Relaxed surfaces of AlTeI3Tl2 (P21)

Miller indices refer to the conventional cell with roughly a = 8.0 Å, b = 8.0 Å, c = 8.9 Å, beta = 106.4°. A slab's termination, or an adsorbate's site, needn't be the most stable one. Unless it was free, the lattice is the bulk crystal's, which may come from another functional.

A (10-1) slab (4 Al, 12 I, 4 Te and 8 Tl atoms), relaxed in r2SCAN+rVV10 with the first 12 atoms held:
28
Lattice="8.0013 0 0 0 10.1469 0 0 0 25.7434" pbc="T T F"
I 1.99 5.887 10.698
Tl 1.427 9.573 10.657
I 7.68 2.455 10.91
Te 3.761 1.991 11.253
I 5.967 8.464 11.481
Tl 5.454 4.919 11.805
Tl 1.454 2.238 13.939
I 1.966 8.84 14.263
Te 7.761 5.167 14.49
I 3.679 4.702 14.833
I 5.991 1.27 15.045
Tl 5.428 7.731 15.086
Tl 1.24 6.696 7.359
I 1.966 3.105 7.527
Te 7.789 9.553 7.819
I 3.697 9.002 8.007
Tl 5.369 1.911 8.354
I 6.039 5.632 8.362
Al 5.988 8.185 8.909
Al 1.997 3.352 10.081
Al 5.997 3.805 15.663
Al 1.988 9.119 16.834
I 2.039 1.525 17.382
Tl 1.369 5.246 17.389
I 7.698 8.302 17.736
Te 3.789 7.751 17.924
I 5.967 4.052 18.216
Tl 5.241 0.461 18.384

A (20-1) slab (6 Al, 18 I, 6 Te and 12 Tl atoms), relaxed in r2SCAN+rVV10:
42
Lattice="8.0013 0 0 0 17.2829 0 0 0 27.8107" pbc="T T F"
I 2.136 6.439 7.138
Tl 5.354 5.394 8.398
Te 7.805 2.895 8.886
I 3.709 2.461 9.243
I 2.102 10.112 9.216
Tl 1.216 0.052 9.446
Al 2.092 7.559 9.429
Al 5.994 2.045 10.408
I 7.732 6.972 10.44
Tl 5.364 9.501 10.568
I 6.039 16.762 10.884
I 1.929 14.023 10.998
Te 3.813 6.649 11.07
Tl 1.466 4.017 11.456
Tl 5.342 13.262 12.285
I 5.939 3.29 12.672
I 1.986 0.576 12.796
Te 7.733 10.725 12.952
Al 1.986 15.288 13.224
Tl 1.416 7.766 13.416
I 3.665 10.392 13.452
Tl 5.417 0.173 14.395
I 7.666 14.83 14.358
Al 5.987 9.934 14.587
Te 3.733 14.497 14.859
I 5.986 7.363 15.014
I 1.939 4.649 15.139
Tl 1.341 11.959 15.526
Tl 5.466 3.922 16.355
Te 7.814 1.29 16.741
I 5.93 11.199 16.813
I 2.039 8.46 16.927
Tl 1.363 15.721 17.242
I 3.731 0.967 17.371
Al 1.993 5.894 17.403
Al 6.092 0.38 18.382
Tl 5.216 7.887 18.365
I 7.709 5.478 18.568
I 6.103 15.11 18.595
Te 3.805 5.044 18.925
Tl 1.353 2.545 19.412
I 6.137 1.5 20.673

A (100) slab (4 Al, 12 I, 4 Te and 8 Tl atoms), relaxed in r2SCAN+rVV10:
28
Lattice="8.0013 0 0 0 8.8703 0 0 0 28.4437" pbc="T T F"
I 2.105 7.619 7.14
I 2.082 3.379 7.162
Al 2.072 5.507 8.578
Tl 5.335 3.194 8.671
Tl 5.315 7.832 8.689
I 7.697 5.519 9.725
Te 7.731 1.097 10.235
Te 3.788 5.504 10.462
I 3.673 1.087 10.887
Tl 1.334 3.4 11.993
Tl 1.394 7.614 12.022
Al 6.013 1.111 12.073
I 6.021 3.278 13.486
I 6.003 7.895 13.609
I 2.002 0.975 14.835
I 2.02 5.593 14.958
Tl 5.395 1.257 16.421
Al 2.013 7.759 16.371
Tl 5.335 5.47 16.451
I 7.674 7.783 17.557
Te 7.788 3.366 17.981
Te 3.73 7.774 18.209
I 3.697 3.351 18.718
Tl 1.314 1.038 19.755
Tl 1.334 5.676 19.773
Al 6.073 3.363 19.866
I 6.106 1.251 21.304
I 6.082 5.491 21.281

A (10-2) slab (6 Al, 18 I, 6 Te and 12 Tl atoms), relaxed in r2SCAN+rVV10 with the first 20 atoms held:
42
Lattice="8.0013 0 0 0 16.0129 0 0 0 28.7992" pbc="T T F"
I 1.966 0.783 11.47
Tl 5.428 15.444 11.751
Tl 5.454 7.466 11.861
Tl 1.454 4.135 12.668
Tl 1.427 12.17 12.778
I 5.967 10.818 13.059
I 5.991 2.791 13.265
Al 2 15.98 13.924
I 7.68 14.811 14.283
Te 7.761 6.56 14.401
Te 3.761 14.246 14.398
I 3.679 5.994 14.517
Al 6.001 4.826 14.875
I 1.99 2.001 15.534
I 1.966 9.988 15.74
Tl 5.428 8.636 16.021
Tl 5.454 0.657 16.131
Tl 1.454 13.34 16.939
Tl 1.427 5.362 17.049
I 5.967 4.01 17.329
I 1.907 7.58 7.173
Tl 5.155 6.329 7.683
Tl 1.23 10.979 8.547
I 5.994 9.572 9.005
Al 1.889 6.722 9.608
I 7.629 5.5 9.92
I 3.681 12.778 10.147
Te 3.745 5.113 10.162
Te 7.777 13.332 10.181
Al 5.963 11.65 10.613
I 1.85 8.811 11.173
I 5.851 11.995 17.627
Al 1.963 9.156 18.186
Te 3.776 7.473 18.618
Te 7.746 15.692 18.637
I 7.681 8.028 18.652
I 3.628 15.306 18.879
Al 5.89 14.084 19.192
I 1.994 11.233 19.794
Tl 5.231 9.827 20.253
Tl 1.154 14.477 21.117
I 5.907 13.225 21.626

A (001) slab (4 Al, 12 I, 4 Te and 8 Tl atoms), relaxed in r2SCAN+rVV10:
28
Lattice="8.0013 0 0 0 8.0366 0 0 0 30.5481" pbc="T T F"
Tl 1.207 7.005 7.429
I 5.981 0.282 7.704
Te 7.812 4.596 8.835
I 3.703 5.062 8.801
Al 5.964 6.255 9.264
I 2.021 0.962 10.268
Tl 5.45 2.469 10.474
Tl 1.572 5.646 11.51
I 5.915 7.099 11.722
Al 2.015 1.81 12.734
I 7.707 2.996 13.025
Te 3.78 3.529 13.245
I 1.985 7.851 14.365
Tl 5.441 1.092 14.812
Tl 1.441 4.436 15.736
I 5.986 5.715 16.183
Te 7.781 2 17.303
I 3.706 2.532 17.523
Al 6.016 3.719 17.814
I 1.914 6.466 18.827
Tl 5.573 7.919 19.038
Tl 1.45 3.06 20.074
I 6.022 4.567 20.28
Al 1.964 7.31 21.284
I 7.704 0.467 21.747
Te 3.811 0.933 21.713
I 1.98 5.247 22.844
Tl 5.208 6.56 23.119

A (101) slab (6 Al, 18 I, 6 Te and 12 Tl atoms), relaxed in r2SCAN+rVV10:
42
Lattice="8.0013 0 0 0 13.549 0 0 0 29.5324" pbc="T T F"
I 2.144 8.304 7.084
Tl 5.341 9.516 8.236
Te 7.767 12.083 8.446
Tl 1.172 1.348 8.739
I 3.659 12.5 8.767
Al 2.102 7.519 9.511
I 2.108 4.943 9.624
I 5.974 2.179 9.803
Al 5.945 13.127 9.826
I 7.739 8.208 10.431
Tl 5.422 5.703 10.887
Te 3.809 8.618 11.037
Tl 1.476 11.243 11.177
I 2.008 1.149 12.241
I 5.912 12.326 12.292
Tl 5.424 2.203 13.354
Te 7.749 4.88 13.351
Tl 1.377 7.798 13.497
I 3.681 5.251 13.878
Al 2.014 0.3 14.703
I 6.026 8.532 14.743
Al 6.015 5.955 14.829
I 2.026 11.271 14.79
I 7.682 1.003 15.655
Tl 5.377 12.006 16.035
Te 3.748 1.375 16.182
Tl 1.424 4.051 16.178
I 1.911 7.478 17.24
I 6.009 5.105 17.291
Tl 5.476 8.56 18.355
Te 7.81 11.185 18.496
Tl 1.421 0.552 18.645
I 3.738 11.596 19.101
I 1.973 4.076 19.729
Al 1.944 6.676 19.707
I 6.109 1.312 19.908
Al 6.102 12.285 20.021
Tl 5.172 4.906 20.793
I 7.66 7.304 20.766
Te 3.767 7.721 21.086
Tl 1.34 10.287 21.296
I 6.144 11.5 22.448

A (10-4) slab (10 Al, 30 I, 10 Te and 20 Tl atoms), relaxed in r2SCAN+rVV10 with the first 52 atoms held:
70
Lattice="8.0013 0 0 0 30.8356 0 0 0 30.0035" pbc="T T F"
I 1.99 6.968 11.548
Tl 1.454 2.088 11.602
Tl 5.428 20.933 11.635
Te 3.761 26.773 11.63
Tl 5.454 5.511 11.749
Al 6.001 9.864 11.696
I 3.679 11.087 11.676
Te 7.761 11.662 11.721
I 1.966 22.31 11.74
I 7.68 27.348 11.675
Al 2 28.57 11.655
I 5.991 0.631 11.803
I 5.967 8.4 13.828
Te 3.761 19.048 13.847
Tl 1.454 25.199 13.82
I 1.99 30.079 13.765
Al 6.001 2.14 13.914
I 3.679 3.362 13.893
Te 7.761 3.937 13.939
Tl 1.427 9.778 13.934
Tl 5.428 13.208 13.853
I 7.68 19.624 13.893
Al 2 20.846 13.872
I 1.966 14.585 13.958
I 5.991 23.742 14.021
Tl 5.454 28.622 13.966
I 5.967 0.676 16.046
Tl 1.454 17.474 16.037
I 1.99 22.354 15.983
Tl 5.428 5.483 16.07
Te 3.761 11.324 16.065
I 7.68 11.899 16.11
Al 2 13.121 16.09
Al 6.001 25.251 16.131
I 3.679 26.473 16.111
Tl 1.427 2.053 16.151
I 1.966 6.861 16.175
I 5.991 16.018 16.238
Tl 5.454 20.898 16.184
Te 7.761 27.048 16.156
I 1.99 14.63 18.2
Te 3.761 3.599 18.282
I 7.68 4.175 18.328
Al 2 5.397 18.307
Tl 1.454 9.75 18.255
Al 6.001 17.526 18.349
I 3.679 18.748 18.328
I 5.967 23.787 18.263
Tl 5.454 13.173 18.401
Te 7.761 19.324 18.374
Tl 1.427 25.164 18.369
I 5.991 8.293 18.456
I 1.981 6.96 7.339
Tl 5.196 5.576 7.421
I 7.681 4.219 9.37
Al 1.964 5.435 9.424
Te 3.788 3.7 9.453
I 6.025 8.329 9.581
Tl 1.303 9.814 9.601
I 1.994 30.083 9.558
Tl 5.238 28.681 9.672
Tl 1.238 17.416 20.332
Tl 5.304 5.447 20.403
I 2.024 6.932 20.422
I 5.994 16.014 20.445
Al 5.965 9.826 20.579
I 3.68 11.042 20.633
Te 7.789 11.561 20.55
Tl 1.195 9.685 22.583
I 5.982 8.301 22.665

A (10-1) slab (6 Al, 18 I, 6 Te and 12 Tl atoms), relaxed in r2SCAN+rVV10 with the first 14 atoms held:
42
Lattice="8.0013 0 0 0 10.1469 0 0 0 32.4822" pbc="T T F"
Tl 1.454 2.238 13.939
I 1.966 8.84 14.263
Te 7.761 5.167 14.49
I 3.679 4.702 14.833
I 5.991 1.27 15.045
Tl 5.428 7.731 15.086
Al 6.001 3.793 15.65
Al 2 9.132 16.832
I 1.99 1.508 17.437
Tl 1.427 5.194 17.396
I 7.68 8.223 17.649
Te 3.761 7.759 17.992
I 5.967 4.085 18.22
Tl 5.454 0.54 18.543
Tl 1.216 6.7 7.298
I 1.975 3.091 7.482
Te 7.8 9.55 7.849
I 3.706 8.995 7.963
Tl 5.375 1.913 8.333
I 6.044 5.628 8.362
Al 5.981 8.178 8.908
Al 2.003 3.354 10.034
I 1.987 5.897 10.607
Tl 1.503 9.547 10.649
I 7.695 2.465 10.883
Te 3.763 1.999 11.22
I 5.903 8.465 11.478
Tl 5.481 4.913 11.829
Tl 1.48 8.012 20.653
I 1.902 4.461 21.004
Te 7.764 0.779 21.262
I 3.694 0.313 21.599
Tl 5.503 3.378 21.834
I 5.987 7.028 21.875
Al 6.003 9.571 22.449
Al 1.981 4.747 23.574
Tl 1.375 0.865 24.149
I 2.043 7.297 24.12
I 7.707 3.93 24.519
Te 3.799 3.375 24.633
I 5.975 9.834 25
Tl 5.217 6.225 25.185
